Relaxed surfaces of Ca2Mg2Zn15 (R-3m)

Miller indices refer to the conventional cell with roughly a = 9.1 Å, c = 13.2 Å. A slab's termination, or an adsorbate's site, needn't be the most stable one. Unless it was free, the lattice is the bulk crystal's, which may come from another functional.

A (0001) slab (6 Ca, 6 Mg and 45 Zn atoms), relaxed in r2SCAN with the first 19 atoms held:
57
Lattice="9.0698 0 0 -4.5349 7.8547 0 0 0 26.9338" pbc="T T F"
Ca 0 5.236 11.891
Zn 2.693 0 12.05
Zn 6.376 0 12.05
Zn -1.347 2.333 12.05
Zn 1.347 2.333 12.05
Zn -3.188 5.522 12.05
Zn 3.188 5.522 12.05
Ca 4.535 2.618 12.208
Mg 0 0 13.439
Zn 4.535 0.068 14.053
Zn 2.326 3.893 14.053
Zn 6.743 3.893 14.053
Zn 0 2.618 14.241
Zn -2.267 6.546 14.241
Zn 2.267 6.546 14.241
Zn 2.326 1.343 14.428
Zn 6.743 1.343 14.428
Zn 4.535 5.168 14.428
Mg 0 5.236 15.042
Ca 0 0 7.444
Zn 3.213 0.263 7.703
Zn 5.856 0.263 7.703
Zn 1.834 2.651 7.703
Zn 7.235 2.651 7.703
Zn 3.156 4.94 7.703
Zn 5.914 4.94 7.703
Ca 0 5.236 7.696
Mg 4.535 2.618 8.562
Zn 0 2.691 9.651
Zn -2.204 6.509 9.651
Zn 2.204 6.509 9.651
Zn 2.314 1.336 9.89
Zn 6.756 1.336 9.89
Zn 4.535 5.183 9.89
Zn -2.234 3.946 10.103
Zn 2.234 3.946 10.103
Zn 0 7.817 10.103
Mg 0 0 10.632
Ca 4.535 2.618 16.274
Zn -1.36 2.926 16.389
Zn 1.36 2.926 16.389
Zn -2.681 5.214 16.389
Zn 2.681 5.214 16.389
Zn -1.321 7.569 16.389
Zn 1.321 7.569 16.389
Ca 0 0 16.623
Zn 2.292 1.323 18.403
Zn 6.778 1.323 18.403
Mg 0 5.236 18.434
Zn 4.535 5.208 18.403
Zn 4.535 0.071 18.639
Zn 0 2.488 18.632
Zn 2.329 3.892 18.639
Zn 6.741 3.892 18.639
Zn -2.38 6.611 18.632
Zn 2.38 6.611 18.632
Mg 4.535 2.618 19.59

A (0001) slab (6 Ca, 6 Mg and 45 Zn atoms), relaxed in r2SCAN with the first 23 atoms held:
57
Lattice="9.0698 0 0 -4.5349 7.8547 0 0 0 27.5502" pbc="T T F"
Mg 4.535 2.618 11.277
Zn 0 2.686 11.891
Zn -2.209 6.512 11.891
Zn 2.209 6.512 11.891
Zn 2.267 1.309 12.079
Zn 6.802 1.309 12.079
Zn 4.535 5.236 12.079
Zn -2.209 3.961 12.266
Zn 2.209 3.961 12.266
Zn 0 7.787 12.266
Mg 0 0 12.88
Ca 0 5.236 14.111
Zn 2.693 0 14.27
Zn 6.376 0 14.27
Zn -1.347 2.333 14.27
Zn 1.347 2.333 14.27
Zn -3.188 5.522 14.27
Zn 3.188 5.522 14.27
Ca 4.535 2.618 14.428
Mg 0 0 15.659
Zn 4.535 0.068 16.273
Zn 2.326 3.893 16.273
Zn 6.743 3.893 16.273
Mg 4.535 2.618 6.877
Zn 2.238 1.292 7.688
Zn 6.832 1.292 7.688
Zn -2.239 3.944 7.678
Zn 2.239 3.944 7.678
Zn 4.535 5.271 7.688
Zn 0 7.821 7.678
Zn 0 2.638 7.938
Zn -2.251 6.536 7.938
Zn 2.251 6.536 7.938
Ca 0 0 9.717
Zn 3.204 0.272 9.933
Zn 5.866 0.272 9.933
Zn 1.838 2.639 9.933
Zn 7.232 2.639 9.933
Zn 3.169 4.943 9.933
Zn 5.901 4.943 9.933
Ca 0 5.236 9.891
Zn 0 2.621 16.44
Zn -2.265 6.544 16.44
Zn 2.265 6.544 16.44
Zn 2.311 1.334 16.787
Zn 6.759 1.334 16.787
Zn 4.535 5.186 16.787
Mg 0 5.236 17.273
Ca 4.535 2.618 18.626
Zn -1.308 2.994 18.689
Zn 1.308 2.994 18.689
Zn -2.596 5.225 18.689
Zn 2.596 5.225 18.689
Zn -1.288 7.49 18.689
Zn 1.288 7.49 18.689
Ca 0 0 18.853
Mg 0 5.236 20.042

A (01-12) slab (6 Ca, 6 Mg and 45 Zn atoms), relaxed in r2SCAN:
57
Lattice="6.8277 0 0 0 9.0698 0 0 0 30.1415" pbc="T T F"
Zn 6.334 6.974 7.692
Mg 0.114 4.351 8.413
Ca 3.925 9.033 8.422
Zn 0.549 0.009 8.591
Zn 4.29 5.81 8.554
Zn 4.221 3.172 8.69
Zn 1.683 6.796 9.004
Zn 1.792 2.119 9.146
Zn 6.077 1.86 9.867
Zn 2.543 4.533 10.002
Zn 5.971 7.34 10.183
Mg 5.279 4.556 10.934
Zn 3.453 6.864 10.95
Zn 3.475 2.261 11.097
Zn 4.638 0.033 11.536
Zn 0.973 3.208 11.489
Zn 1.006 5.928 11.537
Ca 1.328 0.025 11.601
Zn 5.631 2.295 12.51
Zn 5.57 6.748 12.599
Ca 3.151 4.537 13.491
Zn 6.577 4.527 13.548
Zn 3.458 1.333 13.597
Zn 3.418 7.717 13.59
Mg 6.098 0.009 13.989
Zn 0.956 2.326 14.096
Zn 0.951 6.742 14.112
Zn 1.807 0.006 15.071
Zn 5.22 2.685 15.071
Zn 5.22 6.373 15.071
Zn 2.657 2.326 16.046
Zn 2.662 6.742 16.029
Mg 4.343 0.009 16.153
Zn 0.155 1.333 16.545
Zn 3.864 4.527 16.593
Zn 0.195 7.717 16.551
Ca 0.462 4.537 16.651
Zn 4.871 6.748 17.543
Zn 4.81 2.295 17.631
Ca 2.285 0.025 18.54
Zn 5.803 0.033 18.606
Zn 2.607 5.928 18.605
Zn 2.64 3.208 18.653
Zn 0.138 2.261 19.045
Mg 5.162 4.556 19.207
Zn 0.16 6.864 19.192
Zn 4.47 7.34 19.958
Zn 1.07 4.533 20.14
Zn 4.363 1.86 20.274
Zn 1.821 2.119 20.996
Zn 1.93 6.796 21.138
Zn 6.22 3.172 21.452
Zn 3.064 0.009 21.55
Zn 6.15 5.81 21.588
Mg 3.499 4.351 21.729
Ca 6.516 9.033 21.719
Zn 4.107 6.974 22.449

A (10-11) slab (8 Ca, 8 Mg and 60 Zn atoms), relaxed in r2SCAN:
76
Lattice="6.8277 0 0 1.6074 13.5605 0 0 0 28.5051" pbc="T T F"
Zn 1.123 7.077 7.701
Zn 2.072 4.908 8.517
Ca 5.522 4.924 8.474
Zn 5.946 8.315 8.525
Ca 6.286 11.638 8.469
Zn 3.072 11.677 8.541
Zn 5.104 1.632 8.555
Zn 1.663 9.309 8.821
Zn 2.571 0.5 8.853
Zn 0.78 2.478 8.873
Zn 3.389 7.315 8.854
Zn 3.303 3.005 9.712
Zn 4.226 9.759 9.781
Mg 8.384 13.515 9.886
Mg 7.499 6.655 10.286
Zn 2.016 10.922 10.832
Zn 4.245 0.72 10.873
Zn 5.814 2.794 10.897
Zn 1.234 4.083 10.939
Zn 3.422 5.474 10.854
Zn 5.008 7.52 10.907
Zn 6.672 9.526 10.873
Zn 4.255 12.246 10.913
Mg 1.662 1.453 11.526
Mg 2.488 8.305 11.555
Zn 5.864 5.224 12.023
Zn 6.711 12.018 11.951
Zn 5.849 0.926 12.851
Zn 1.624 5.698 12.903
Zn 6.653 7.722 12.903
Zn 2.411 12.473 12.852
Ca 3.7 3.284 13.213
Ca 4.522 10.084 13.245
Zn 7.909 10.124 13.233
Zn 4.962 13.44 13.24
Zn 7.11 3.34 13.261
Zn 4.151 6.674 13.256
Zn 1.2 1.054 14.233
Zn 2.015 7.868 14.272
Zn 5.892 2.249 15.249
Zn 2.933 5.582 15.244
Ca 6.342 5.639 15.292
Zn 6.688 9.043 15.265
Zn 3.741 12.359 15.272
Ca 7.128 12.399 15.26
Zn 3.389 1.2 15.602
Zn 1.591 3.224 15.602
Zn 4.194 7.996 15.654
Zn 2.411 10.01 15.653
Zn 4.179 3.699 16.482
Zn 4.939 10.465 16.554
Mg 0.726 0.617 16.951
Mg 1.553 7.47 16.98
Zn 5.035 1.402 17.598
Zn 1.981 4.839 17.566
Zn 4.228 6.128 17.608
Zn 5.798 8.202 17.632
Zn 7.394 10.237 17.592
Zn 4.978 12.957 17.632
Zn 6.621 3.448 17.651
Zn 2.806 11.561 17.674
Mg 2.544 2.267 18.219
Mg 3.265 8.968 18.619
Zn 7.424 12.724 18.724
Zn 6.739 5.917 18.793
Zn 2.435 6.444 19.633
Zn 6.653 1.607 19.651
Zn 7.471 8.422 19.652
Zn 3.159 13.174 19.684
Zn 4.939 7.29 19.95
Zn 4.097 0.607 19.98
Zn 1.143 4.014 19.988
Ca 4.52 3.999 20.031
Zn 1.751 10.806 19.964
Ca 5.363 10.845 20.036
Zn 2.092 1.846 20.804

A (01-15) slab (10 Ca, 10 Mg and 75 Zn atoms), relaxed in r2SCAN with the first 34 atoms held:
95
Lattice="9.0698 0 0 4.5349 13.8049 0 0 0 27.4141" pbc="T T F"
Zn 2.326 2.143 11.914
Zn 6.743 2.143 11.914
Zn 4.535 3.472 11.864
Ca 9.07 9.087 11.93
Zn 3.188 9.408 11.99
Zn 5.882 9.408 11.99
Mg 9.07 3.731 12.425
Zn 9.07 0.994 12.496
Mg 4.535 12.061 12.567
Zn 7.723 6.384 13.002
Zn 10.417 6.384 13.002
Ca 4.535 6.705 13.062
Zn 9.07 12.321 13.128
Zn 6.861 13.649 13.078
Zn 11.278 13.649 13.078
Zn 2.693 4.172 13.742
Zn 6.376 4.172 13.742
Zn 6.802 11.074 13.742
Zn 11.337 11.074 13.742
Ca 4.535 1.639 14.423
Zn 6.743 8.5 14.407
Zn 11.396 8.5 14.407
Zn 4.535 9.828 14.357
Zn 1.347 1.96 14.483
Zn 7.723 1.96 14.483
Mg 9.07 10.087 14.918
Zn 9.07 7.35 14.989
Mg 9.07 4.613 15.06
Zn 7.723 12.74 15.495
Zn 10.417 12.74 15.495
Zn 4.535 4.872 15.621
Zn 2.326 6.2 15.571
Zn 6.743 6.2 15.571
Ca 4.535 13.061 15.555
Mg 9.07 13.006 7.374
Zn 4.535 1.832 7.837
Ca 9.07 7.811 8.096
Zn 2.277 0.836 8.236
Zn 6.793 0.836 8.236
Zn 3.118 7.448 8.232
Zn 5.952 7.448 8.232
Zn 4.535 13.491 8.283
Zn 1.782 5.331 8.723
Zn 7.288 5.331 8.723
Zn 6.846 12.128 8.68
Zn 11.294 12.128 8.68
Ca 9.07 2.746 9.345
Zn 9.07 10.964 9.297
Zn 3.09 3.045 9.452
Zn 5.98 3.045 9.452
Zn 6.932 9.582 9.483
Zn 11.208 9.582 9.483
Mg 4.535 10.991 9.522
Mg 4.535 5.473 9.612
Zn 4.535 8.299 10.144
Ca 4.535 0.3 10.622
Zn 9.07 5.947 10.644
Zn 5.882 13.794 10.574
Zn 12.258 13.794 10.574
Zn 6.857 7.283 10.753
Zn 11.283 7.283 10.753
Zn 2.311 4.715 11.221
Zn 6.759 4.715 11.221
Zn 7.199 11.605 11.238
Zn 10.94 11.605 11.238
Zn 6.39 10.528 16.248
Zn 11.75 10.528 16.248
Zn 2.309 3.646 16.27
Zn 6.761 3.646 16.27
Zn 2.212 1.065 16.743
Zn 6.858 1.065 16.743
Zn 9.07 2.418 16.865
Ca 4.535 7.994 16.891
Zn 7.736 8.368 16.877
Zn 10.403 8.368 16.877
Zn 4.535 0.028 17.334
Mg 4.535 2.862 17.849
Mg 9.07 11.145 18.008
Zn 6.665 12.54 18.02
Zn 11.475 12.54 18.02
Zn 3.17 5.336 18.134
Zn 5.899 5.336 18.134
Ca 9.07 5.571 18.132
Zn 4.535 11.152 18.16
Zn 1.825 3.031 18.772
Zn 7.245 3.031 18.772
Zn 6.752 9.966 18.807
Zn 11.388 9.966 18.807
Zn 6.791 7.447 19.15
Zn 11.349 7.447 19.15
Zn 3.123 0.877 19.249
Zn 5.946 0.877 19.249
Zn 9.07 8.636 19.188
Ca 9.07 0.546 19.384
Mg 4.535 8.879 19.997

A (10-14) slab (8 Ca, 8 Mg and 60 Zn atoms), relaxed in r2SCAN with the first 31 atoms held:
76
Lattice="9.0698 0 0 0 11.3525 0 0 0 27.4654" pbc="T T F"
Zn 3.188 10.167 11.761
Zn 5.882 10.167 11.761
Zn 4.535 4.363 12.018
Ca 0 9.965 12.018
Mg 4.535 1.503 12.142
Zn 2.267 3.02 12.377
Zn 6.802 3.02 12.377
Mg 0 4.537 12.611
Zn 0 1.677 12.735
Ca 4.535 7.427 12.736
Zn 1.347 7.225 12.992
Zn 7.723 7.225 12.992
Zn 2.209 0.645 13.573
Zn 6.861 0.645 13.573
Zn 2.693 5.073 13.892
Zn 6.376 5.073 13.892
Zn 4.535 10.749 13.892
Zn 2.209 9.501 14.212
Zn 6.861 9.501 14.212
Zn 1.347 2.921 14.793
Zn 7.723 2.921 14.793
Ca 4.535 2.719 15.049
Zn 0 8.469 15.049
Mg 0 5.609 15.174
Zn 2.267 7.126 15.408
Zn 6.802 7.126 15.408
Mg 4.535 8.643 15.642
Ca 0 0.181 15.767
Zn 4.535 5.784 15.767
Zn 3.188 11.331 16.024
Zn 5.882 11.331 16.024
Zn 4.535 2.645 7.715
Zn 2.415 3.961 7.763
Zn 6.655 3.961 7.763
Zn 2.169 1.386 8.264
Zn 6.901 1.386 8.264
Zn 1.326 5.957 8.756
Zn 7.743 5.957 8.756
Mg 0 8.604 8.79
Ca 4.535 5.95 8.912
Zn 0 0.178 8.984
Mg 4.535 0.286 9.136
Zn 2.187 10.232 9.293
Zn 6.883 10.232 9.293
Ca 0 3.257 9.69
Zn 4.535 8.992 9.835
Zn 3.253 3.059 10.063
Zn 5.816 3.059 10.063
Zn 2.309 7.896 10.371
Zn 6.761 7.896 10.371
Zn 1.865 0.928 10.908
Zn 7.205 0.928 10.908
Zn 0 6.688 10.86
Zn 2.352 5.439 11.2
Zn 6.718 5.439 11.2
Zn 2.325 4.786 16.696
Zn 6.745 4.786 16.696
Zn 0 3.47 16.955
Zn 1.949 9.145 17.018
Zn 7.121 9.145 17.018
Zn 2.26 2.203 17.083
Zn 6.81 2.203 17.083
Zn 3.269 7.065 17.818
Zn 5.801 7.065 17.818
Zn 4.535 1.082 18.084
Ca 0 6.801 18.133
Zn 0 10.046 18.403
Zn 2.181 11.269 18.436
Zn 6.889 11.269 18.436
Mg 4.535 9.613 18.491
Ca 4.535 4.479 18.924
Mg 0 1.51 19.138
Zn 1.328 4.076 19.117
Zn 7.742 4.076 19.117
Zn 2.789 2.093 19.644
Zn 6.281 2.093 19.644
